Relaxed structures: Pbam PbZrO3(001) on F-43m ZnTe(100)

1 cell of PbZrO3(001) on 4 of ZnTe(100), with [100] along [001]; the film is strained by +3.5% and +3.1% in the plane and −2.0% along its normal. The learned potential PET-MAD placed the film on the substrate, for up to three pairs of terminations. DFT then relaxed up to 6 Å on each side of the interface, with the rest of the substrate held and the rest of the film rigid, and the same atoms of each slab alone.

The strained slab of Pbam PbZrO3(001) alone (72 O, 24 Pb and 24 Zr atoms), relaxed in r2SCAN+rVV10:
120
Lattice="4.303 4.303 0 -8.606 8.606 0 0 0 35.84" pbc="T T F"
O 2.093 6.421 6.772
O -4.305 8.515 6.781
O 0.06 4.268 6.883
O -6.461 6.49 6.884
Zr -1.934 4.129 7.075
Zr 2.14 4.325 7.128
Zr -6.407 8.575 7.131
Zr -2.293 8.802 7.075
O 0.07 0.112 7.247
O -2.163 6.329 7.199
O -0.095 8.565 7.196
O -6.312 10.798 7.243
Pb -4.031 6.361 8.577
Pb -0.082 6.7 8.584
O -2.066 3.943 8.98
O 2.138 4.606 9.026
O -6.125 8.567 9.029
O -2.473 8.663 8.98
Pb 0.002 1.761 9.089
Pb -4.664 10.74 9.089
O 0.068 0.083 10.747
O -6.339 10.799 10.749
O -2.317 6.377 10.783
O -0.051 8.411 10.793
Zr -2.166 4.353 11.02
Zr -2.078 8.571 11.025
Zr 1.945 4.244 11.079
Zr -6.487 8.375 11.082
O -0.059 4.229 11.232
O -2.201 10.674 11.235
O 2.127 6.402 11.392
O -4.327 8.551 11.394
Pb -0.349 1.849 13.043
O 2.505 4.135 13.041
O -2.555 4.362 13.041
Pb -4.057 6.71 13.043
Pb 0.277 6.665 13.042
O -2.064 8.158 13.041
O -6.589 8.951 13.042
Pb -4.602 10.399 13.041
O 2.129 6.401 14.691
O -4.327 8.554 14.69
O -0.027 4.25 14.889
O -2.179 10.707 14.88
Zr 2.027 4.191 15.047
Zr -2.084 4.314 15.048
Zr -6.542 8.454 15.047
Zr -2.116 8.658 15.047
O 0.03 0.133 15.292
O -2.363 6.347 15.292
O -0.082 8.363 15.287
O -6.296 10.762 15.295
Pb -0.2 1.774 17.055
O -2.191 3.806 17.056
O 2.136 4.693 17.056
Pb -3.986 6.568 17.059
Pb 0.136 6.73 17.059
O -2.612 8.548 17.056
O -6.039 8.557 17.056
Pb -4.677 10.553 17.055
O 0.03 0.135 18.819
O -2.364 6.347 18.821
O -0.082 8.363 18.825
O -6.292 10.762 18.82
Zr 2.028 4.19 19.066
Zr -2.083 4.313 19.064
Zr -6.542 8.456 19.067
Zr -2.117 8.659 19.067
O -0.027 4.251 19.222
O -2.18 10.707 19.233
O 2.127 6.402 19.422
O -4.327 8.551 19.424
Pb -0.349 1.849 21.073
O 2.505 4.135 21.071
O -2.555 4.362 21.071
Pb -4.057 6.71 21.073
Pb 0.277 6.665 21.072
O -2.064 8.158 21.071
O -6.589 8.951 21.071
Pb -4.602 10.399 21.07
O 2.129 6.401 22.721
O -4.327 8.554 22.719
O -0.027 4.25 22.919
O -2.179 10.707 22.91
Zr 2.027 4.191 23.077
Zr -2.084 4.314 23.078
Zr -6.542 8.454 23.076
Zr -2.116 8.658 23.076
O 0.03 0.133 23.321
O -2.363 6.347 23.321
O -0.082 8.363 23.317
O -6.296 10.762 23.324
Pb -0.17 1.726 25.071
O -2.271 3.887 25.098
O 2.215 4.617 25.098
Pb -3.954 6.548 25.076
Pb 0.11 6.777 25.075
O -2.536 8.463 25.097
O -6.114 8.64 25.095
Pb -4.708 10.563 25.072
O 0.115 0.349 26.954
O -2.581 6.261 26.959
O -0.17 8.155 26.954
O -6.079 10.848 26.953
Zr -2.048 4.202 27.155
Zr 1.994 4.297 27.156
Zr -6.432 8.424 27.155
Zr -2.223 8.687 27.157
O -0.027 4.246 27.287
O -2.177 10.707 27.291
O 2.125 6.402 27.381
O -4.329 8.556 27.375
Pb -0.13 1.521 29.012
Pb -3.75 6.506 29.018
Pb 0.075 6.979 29.017
Pb -4.906 10.601 29.019
O 2.676 4.097 29.073
O -2.734 4.4 29.071
O -2.024 8.007 29.073
O -6.628 9.107 29.071

The interface (72 O, 24 Pb, 24 Te, 24 Zn and 24 Zr atoms), relaxed in r2SCAN+rVV10:
168
Lattice="4.303 4.303 0 -8.606 8.606 0 0 0 53.76" pbc="T T F"
Zn -0.003 0.005 6.655
Te 0.002 2.439 6.703
Zn -4.306 4.308 6.655
Te 0.004 6.177 6.699
Te -4.301 6.742 6.703
Te -4.299 10.48 6.699
Zn -2.15 2.154 8.294
Zn -6.453 6.457 8.294
Zn -2.148 6.455 8.292
Zn -6.451 10.758 8.292
Te -2.165 4.304 9.83
Te 2.165 4.303 9.83
Te -6.468 8.607 9.83
Te -2.138 8.606 9.83
Zn 0 0 11.355
Zn -4.303 4.303 11.355
Zn 0 4.303 11.355
Zn -4.303 8.606 11.355
Te 0 2.151 12.876
Te -4.303 6.455 12.876
Te 0 6.455 12.876
Te -4.303 10.758 12.876
Zn -2.151 2.151 14.397
Zn 2.151 2.151 14.397
Zn -6.455 6.455 14.397
Zn -2.152 6.455 14.397
Te -2.151 4.303 15.919
Te 2.151 4.303 15.919
Te -6.455 8.606 15.919
Te -2.151 8.606 15.919
Zn 0 0 17.44
Zn -4.303 4.303 17.44
Zn 0 4.303 17.44
Zn -4.303 8.606 17.44
Te 0.003 2.159 18.956
Te -0.001 6.442 18.951
Te -4.314 6.465 18.953
Te -4.295 10.747 18.957
Zn -2.159 6.439 20.461
Zn 2.149 6.443 20.473
Zn -6.447 10.744 20.466
Zn -2.152 10.749 20.493
Te -2.374 4.296 21.983
Te 2.384 4.285 21.989
Te -6.639 8.61 22.02
Te -1.965 8.587 21.988
Zn 0.004 4.266 22.844
Zn -4.3 8.609 23.008
O 0.022 4.347 24.77
O -4.257 8.662 24.922
O -2.123 2.224 24.992
Zr -2.096 4.394 25.141
Zr 2.167 4.591 25.126
O -6.288 6.473 25.061
Zr -6.685 8.557 25.149
Zr -2.001 8.636 25.127
O -2.221 6.49 25.166
O -4.376 12.805 25.32
O -4.246 4.346 25.365
O -6.509 10.658 25.386
Pb -4.311 6.595 26.592
Pb -4.63 10.581 26.79
O -2.333 8.719 27.049
O -1.945 4.124 27.074
O 1.787 4.421 27.065
O -6.112 8.485 27.065
Pb 0.327 2.442 27.165
Pb 0.212 6.848 27.3
O 2.181 2.2 28.706
O -4.238 4.347 28.774
O 0.044 0.105 28.924
O -1.985 6.547 28.996
Zr 2.316 4.387 29.095
Zr -2.086 4.542 29.105
Zr -6.487 8.592 29.101
Zr -2.165 8.66 29.091
O -0.041 4.119 29.32
O 1.934 6.419 29.253
O -6.302 6.548 29.374
O -4.22 8.789 29.378
Pb 0.204 2.553 31.102
O 2.184 3.928 31.099
O -2.558 4.349 31.099
Pb -4.59 6.34 31.099
Pb 0.366 6.675 31.102
O -1.671 8.676 31.1
O -6.412 9.106 31.099
Pb -4.417 10.468 31.098
O -0.017 4.175 32.864
O 1.999 6.458 32.868
O -6.229 6.569 32.863
O -4.208 8.854 32.864
Zr 2.295 4.422 33.11
Zr -2.051 4.457 33.107
Zr -6.514 8.604 33.11
Zr -2.174 8.567 33.11
O 0.04 0.056 33.276
O -2.113 6.513 33.266
O 2.187 2.212 33.467
O -4.265 4.364 33.465
Pb 0.346 2.483 35.116
O -2.002 3.984 35.114
O 1.794 4.475 35.114
Pb -4.515 6.191 35.116
Pb 0.301 6.817 35.115
O -6.019 8.557 35.115
O -2.229 9.044 35.114
Pb -4.571 10.543 35.114
O 2.189 2.212 36.763
O -4.266 4.365 36.764
O 0.04 0.057 36.953
O -2.114 6.512 36.962
Zr 2.294 4.423 37.12
Zr -2.05 4.456 37.121
Zr -6.516 8.603 37.12
Zr -2.173 8.567 37.12
O -0.017 4.176 37.364
O 1.999 6.458 37.36
O -6.231 6.569 37.364
O -4.208 8.85 37.368
Pb 0.204 2.553 39.132
O 2.184 3.928 39.129
O -2.558 4.349 39.129
Pb -4.59 6.34 39.128
Pb 0.366 6.675 39.132
O -1.671 8.676 39.129
O -6.412 9.106 39.129
Pb -4.417 10.468 39.128
O -0.017 4.175 40.894
O 1.999 6.458 40.898
O -6.229 6.569 40.892
O -4.208 8.854 40.893
Zr 2.295 4.422 41.14
Zr -2.051 4.457 41.137
Zr -6.514 8.604 41.139
Zr -2.174 8.567 41.139
O 0.04 0.056 41.306
O -2.113 6.513 41.295
O 2.187 2.212 41.497
O -4.265 4.364 41.495
Pb 0.376 2.488 43.134
Pb -4.54 6.169 43.134
Pb 0.317 6.847 43.13
Pb -4.608 10.539 43.134
O -2.004 3.997 43.151
O 1.823 4.474 43.152
O -6.046 8.555 43.152
O -2.226 9.031 43.151
O 2.187 2.208 44.703
O -4.267 4.361 44.706
O 0.038 0.056 45.124
O -2.117 6.514 45.13
Zr -2.027 4.425 45.187
Zr 2.251 4.451 45.187
Zr -6.481 8.578 45.187
Zr -2.202 8.605 45.188
O -0.007 4.074 45.419
O 1.902 6.469 45.417
O -6.129 6.557 45.42
O -4.221 8.958 45.424
Pb 0.435 2.373 47.112
O 2.243 3.674 47.093
O -2.801 4.412 47.095
Pb -4.425 6.114 47.113
Pb 0.194 6.912 47.11
O -1.43 8.611 47.097
O -6.474 9.349 47.096
Pb -4.668 10.651 47.121

The strained slab of Pbam PbZrO3(001) alone (72 O, 24 Pb and 24 Zr atoms), relaxed in r2SCAN+rVV10:
120
Lattice="4.303 4.303 0 -8.606 8.606 0 0 0 35.84" pbc="T T F"
O -6.363 6.526 6.78
O -4.246 8.712 6.779
O -2.076 2.28 6.946
O 0.116 4.394 6.944
O 0.122 0.224 6.957
O -1.94 6.592 6.955
O 2.202 2.272 7.076
Zr 2.351 4.334 7.054
O -4.195 4.365 7.071
Zr -2.136 4.52 7.054
Zr -6.298 8.518 7.056
Zr -2.255 8.778 7.055
Pb 0.096 2.313 8.29
Pb 0.147 6.569 8.29
O -1.997 4.367 8.965
O 2.202 4.468 8.965
O -6.135 8.591 8.987
O -2.177 8.94 8.986
Pb -4.46 6.22 9.294
Pb -4.564 10.628 9.29
O -6.371 10.795 10.748
O -4.28 4.407 10.751
O -4.292 12.824 10.947
Zr -2.06 4.353 11.025
Zr 2.188 4.413 11.027
O -2.246 6.482 10.955
Zr -2.096 8.469 11.038
Zr -6.608 8.675 11.041
O -6.098 6.635 11.161
O -4.136 8.972 11.163
O 0.003 4.249 11.303
O 2.078 6.474 11.298
Pb 0.206 2.55 13.043
O 2.186 3.925 13.04
O -2.556 4.346 13.04
Pb -4.588 6.337 13.04
Pb 0.368 6.673 13.043
O -1.669 8.673 13.04
O -6.41 9.104 13.04
Pb -4.415 10.466 13.039
O -0.015 4.172 14.805
O 2.002 6.455 14.809
O -6.227 6.567 14.803
O -4.206 8.851 14.804
Zr -2.049 4.454 15.048
Zr 2.297 4.419 15.051
Zr -6.512 8.601 15.05
Zr -2.171 8.564 15.05
O 0.043 0.054 15.217
O -2.111 6.51 15.206
O 2.189 2.209 15.408
O -4.263 4.361 15.406
Pb 0.349 2.48 17.057
O -2 3.982 17.055
O 1.796 4.473 17.055
Pb -4.512 6.188 17.057
Pb 0.303 6.814 17.056
O -6.017 8.554 17.055
O -2.227 9.042 17.055
Pb -4.568 10.541 17.055
O 2.192 2.21 18.703
O -4.263 4.363 18.705
O 0.042 0.055 18.894
O -2.111 6.51 18.903
Zr 2.296 4.421 19.061
Zr -2.048 4.453 19.062
Zr -6.514 8.601 19.06
Zr -2.171 8.564 19.061
O -0.014 4.174 19.305
O 2.001 6.455 19.301
O -6.229 6.566 19.305
O -4.205 8.847 19.308
Pb 0.206 2.55 21.072
O 2.186 3.925 21.07
O -2.556 4.346 21.07
Pb -4.588 6.337 21.069
Pb 0.368 6.673 21.072
O -1.669 8.673 21.07
O -6.41 9.104 21.07
Pb -4.415 10.466 21.068
O -0.015 4.172 22.835
O 2.002 6.455 22.838
O -6.227 6.567 22.833
O -4.206 8.851 22.834
Zr 2.297 4.419 23.08
Zr -2.049 4.454 23.078
Zr -6.512 8.601 23.08
Zr -2.171 8.564 23.08
O 0.043 0.054 23.247
O -2.111 6.51 23.236
O 2.189 2.209 23.437
O -4.263 4.361 23.435
Pb 0.378 2.486 25.075
O -2.002 3.995 25.092
O 1.825 4.472 25.092
Pb -4.538 6.167 25.075
Pb 0.32 6.845 25.071
O -6.044 8.552 25.093
O -2.224 9.028 25.092
Pb -4.606 10.536 25.075
O 2.189 2.206 26.644
O -4.265 4.358 26.646
O 0.04 0.054 27.065
Zr -2.025 4.423 27.127
Zr 2.254 4.449 27.127
O -2.115 6.512 27.071
Zr -6.479 8.576 27.127
Zr -2.2 8.603 27.129
O -0.005 4.072 27.36
O 1.904 6.467 27.358
O -6.126 6.555 27.36
O -4.218 8.956 27.364
O 2.245 3.671 29.034
O -2.798 4.41 29.035
O -1.428 8.608 29.037
O -6.472 9.346 29.037
Pb 0.437 2.371 29.053
Pb -4.422 6.111 29.054
Pb 0.196 6.91 29.051
Pb -4.666 10.648 29.061

The interface (72 O, 24 Pb, 24 Te, 24 Zn and 24 Zr atoms), relaxed in r2SCAN+rVV10:
168
Lattice="4.303 4.303 0 -8.606 8.606 0 0 0 53.76" pbc="T T F"
Zn -0.003 0.005 6.623
Zn -4.306 4.308 6.623
Te 0.002 2.439 6.671
Te 0.004 6.177 6.667
Te -4.301 6.742 6.671
Te -4.299 10.48 6.667
Zn -2.15 2.154 8.262
Zn -6.453 6.457 8.262
Zn -2.148 6.455 8.26
Zn -6.451 10.758 8.26
Te -2.165 4.304 9.798
Te 2.165 4.303 9.797
Te -6.468 8.607 9.798
Te -2.138 8.606 9.797
Zn 0 0 11.322
Zn -4.303 4.303 11.322
Zn 0 4.303 11.322
Zn -4.303 8.606 11.322
Te 0 2.151 12.844
Te -4.303 6.455 12.844
Te 0 6.455 12.844
Te -4.303 10.758 12.844
Zn -2.151 2.151 14.365
Zn 2.151 2.151 14.365
Zn -6.455 6.455 14.365
Zn -2.152 6.455 14.365
Te -2.151 4.303 15.886
Te 2.151 4.303 15.886
Te -6.455 8.606 15.886
Te -2.151 8.606 15.886
Zn 0 0 17.408
Zn -4.303 4.303 17.408
Zn 0 4.303 17.408
Zn -4.303 8.606 17.408
Te 0.022 2.149 18.931
Te 0.01 6.445 18.909
Te -4.319 6.464 18.917
Te -4.303 10.748 18.937
Zn 2.164 6.43 20.41
Zn -2.151 6.492 20.395
Zn -6.442 10.722 20.474
Zn -2.15 10.731 20.466
Te -2.362 4.314 21.873
Te -6.669 8.569 22.018
Te -1.957 8.579 22.044
Te 2.312 4.292 22.058
Zn -0.054 4.297 22.929
Zn -4.326 8.645 22.952
O -0.442 4.215 24.835
O -4.269 9.145 24.84
Pb -2.314 5.978 24.942
Pb -2.419 10.612 24.939
Pb -6.062 10.973 24.87
Pb -2.051 2.441 25.011
O -3.607 4.164 24.997
O -4.166 12.125 24.992
O -0.136 2.04 26.646
O 2.202 4.005 26.624
O -4.012 6.403 26.633
O -2.075 8.733 26.634
Zr -4.297 8.447 26.843
Zr -0.082 8.442 26.846
Zr -8.449 8.635 26.84
Zr 0.171 4.269 26.851
O 0.105 6.353 26.901
O -6.371 8.476 26.932
O -2.02 4.2 27.213
O -4.22 10.617 27.294
Pb -1.782 2.398 28.879
O 0.205 3.841 28.871
O 4.014 4.284 28.874
O -4.28 4.571 28.872
Pb -2.374 6.023 28.872
O -3.859 8.371 28.869
Pb -2.424 10.399 28.876
Pb -6.027 10.94 28.878
O -2.062 4.2 30.524
O -4.213 10.653 30.522
O 0.09 6.347 30.721
O -6.362 8.498 30.712
Zr 0.154 4.29 30.881
Zr -4.312 8.438 30.879
Zr 0.031 8.401 30.88
Zr -8.411 8.561 30.879
O -0.1 1.989 31.12
O 2.187 4.011 31.124
O -4.027 6.403 31.124
O -2.004 8.684 31.127
Pb -1.733 2.207 32.891
O -3.77 4.207 32.889
O -0.354 4.183 32.888
Pb -2.386 6.174 32.888
O -4.209 8.941 32.889
Pb -2.213 10.303 32.887
Pb -6.198 10.993 32.891
O -4.218 12.368 32.888
O -0.1 1.989 34.657
O 2.187 4.01 34.654
O -4.025 6.404 34.652
O -2.004 8.688 34.653
Zr 0.153 4.291 34.897
Zr -4.311 8.438 34.899
Zr 0.03 8.402 34.899
Zr -8.41 8.559 34.899
O 0.091 6.347 35.055
O -6.362 8.497 35.066
O -2.061 4.198 35.254
O -4.215 10.652 35.256
Pb -1.798 2.348 36.904
O 0.202 3.819 36.903
O 3.998 4.31 36.904
O -4.328 4.576 36.903
Pb -2.311 6.025 36.905
O -3.815 8.391 36.904
Pb -2.367 10.378 36.903
Pb -6.056 10.923 36.906
O -2.062 4.2 38.553
O -4.213 10.653 38.552
O -6.362 8.498 38.742
O 0.09 6.347 38.751
Zr 0.154 4.29 38.91
Zr -4.312 8.438 38.909
Zr 0.031 8.401 38.91
Zr -8.411 8.561 38.909
O -0.1 1.989 39.15
O 2.187 4.011 39.154
O -4.027 6.403 39.154
O -2.004 8.684 39.157
Pb -1.733 2.207 40.921
O -3.77 4.207 40.918
O -0.354 4.183 40.918
Pb -2.386 6.174 40.917
O -4.209 8.941 40.918
Pb -2.213 10.303 40.917
Pb -6.198 10.993 40.921
O -4.218 12.368 40.918
O -0.1 1.989 42.687
O 2.187 4.01 42.683
O -4.025 6.404 42.681
O -2.004 8.688 42.682
Zr 0.16 4.287 42.918
Zr -4.305 8.428 42.915
Zr 0.021 8.411 42.919
Zr -8.425 8.575 42.916
O 0.09 6.348 43.02
O -6.363 8.501 43.035
O -2.06 4.198 43.379
O -4.216 10.651 43.38
O 0.282 4.027 44.974
O 4.215 4.381 44.975
O -4.033 8.313 44.974
O -0.094 8.669 44.976
Pb -1.97 2.423 45.144
Pb -2.158 5.963 45.141
Pb -2.45 10.555 45.13
Pb -5.984 10.746 45.132
O -2.053 4.197 46.632
O -4.214 10.648 46.628
Zr 0.128 0.133 46.883
Zr 0.33 4.237 46.884
O 0.092 6.349 46.919
Zr -4.255 8.26 46.882
O -6.362 8.495 46.916
Zr -0.155 8.462 46.887
O 0.076 2.126 47.126
O 2.325 4.184 47.136
O -4.193 6.263 47.127
O -2.144 8.514 47.135

The strained slab of Pbam PbZrO3(001) alone (72 O, 24 Pb and 24 Zr atoms), relaxed in r2SCAN+rVV10:
120
Lattice="4.303 4.303 0 -8.606 8.606 0 0 0 35.84" pbc="T T F"
O -3.525 4.144 6.834
O -0.588 4.232 6.833
O -4.255 9.173 6.834
Pb -2.462 10.505 6.85
O -4.165 12.111 6.834
Pb -1.922 2.44 6.851
Pb -2.193 5.937 6.852
Pb -5.959 10.78 6.851
O -0.209 1.994 8.527
O 2.203 3.884 8.527
O -3.906 6.382 8.526
O -2.014 8.795 8.525
Zr 0.182 4.248 8.731
Zr -4.268 8.403 8.731
Zr 0.006 8.434 8.731
Zr -8.454 8.58 8.731
O 0.095 6.34 8.773
O -6.361 8.49 8.775
O -2.056 4.189 9.185
O -4.209 10.642 9.186
Pb -1.768 2.376 10.794
O 0.191 3.82 10.769
O 4.028 4.285 10.768
O -4.305 4.556 10.769
Pb -2.344 5.999 10.794
O -3.837 8.395 10.769
Pb -2.398 10.355 10.791
Pb -6.019 10.932 10.793
O -2.057 4.191 12.426
O -4.208 10.645 12.424
O 0.095 6.338 12.623
O -6.358 8.489 12.614
Zr 0.159 4.282 12.783
Zr -4.308 8.429 12.781
Zr 0.035 8.393 12.782
Zr -8.407 8.552 12.781
O -0.095 1.981 13.022
O 2.192 4.003 13.026
O -4.023 6.395 13.026
O -1.999 8.676 13.029
Pb -1.729 2.199 14.793
O -3.766 4.199 14.791
O -0.349 4.175 14.79
Pb -2.381 6.166 14.79
O -4.204 8.932 14.79
Pb -2.209 10.294 14.789
Pb -6.194 10.985 14.793
O -4.214 12.36 14.79
O -0.095 1.981 16.559
O 2.192 4.001 16.555
O -4.021 6.396 16.554
O -2 8.68 16.555
Zr 0.158 4.283 16.798
Zr -4.306 8.43 16.801
Zr 0.035 8.393 16.8
Zr -8.406 8.551 16.801
O 0.095 6.339 16.956
O -6.357 8.488 16.967
O -2.056 4.19 17.156
O -4.211 10.644 17.158
Pb -1.793 2.34 18.806
O 0.207 3.811 18.805
O 4.002 4.301 18.805
O -4.323 4.567 18.805
Pb -2.306 6.017 18.807
O -3.811 8.383 18.806
Pb -2.362 10.369 18.805
Pb -6.051 10.915 18.807
O -2.057 4.191 20.455
O -4.208 10.645 20.453
O -6.358 8.489 20.644
O 0.095 6.338 20.653
Zr 0.159 4.282 20.812
Zr -4.308 8.429 20.811
Zr 0.035 8.393 20.811
Zr -8.407 8.552 20.811
O -0.095 1.981 21.051
O 2.192 4.003 21.055
O -4.023 6.395 21.055
O -1.999 8.676 21.058
Pb -1.729 2.199 22.822
O -3.766 4.199 22.82
O -0.349 4.175 22.82
Pb -2.381 6.166 22.819
O -4.204 8.932 22.82
Pb -2.209 10.294 22.819
Pb -6.194 10.985 22.823
O -4.214 12.36 22.82
O -0.095 1.981 24.589
O 2.192 4.001 24.585
O -4.021 6.396 24.583
O -2 8.68 24.584
Zr 0.165 4.278 24.82
Zr -4.3 8.419 24.817
Zr 0.025 8.402 24.821
Zr -8.42 8.566 24.818
O 0.095 6.34 24.922
O -6.359 8.492 24.936
O -2.056 4.19 25.281
O -4.211 10.642 25.281
O 0.287 4.018 26.876
O 4.22 4.373 26.876
O -4.029 8.304 26.875
O -0.09 8.66 26.878
Pb -1.966 2.414 27.045
Pb -2.154 5.955 27.043
Pb -2.446 10.546 27.032
Pb -5.98 10.738 27.034
O -2.048 4.188 28.534
O -4.21 10.64 28.53
Zr 0.335 4.228 28.785
O 0.096 6.34 28.821
Zr -4.25 8.251 28.783
O -6.358 8.487 28.818
Zr -0.151 8.453 28.788
Zr -8.474 8.73 28.785
O 0.08 2.117 29.028
O 2.329 4.176 29.037
O -4.188 6.254 29.029
O -2.139 8.506 29.037
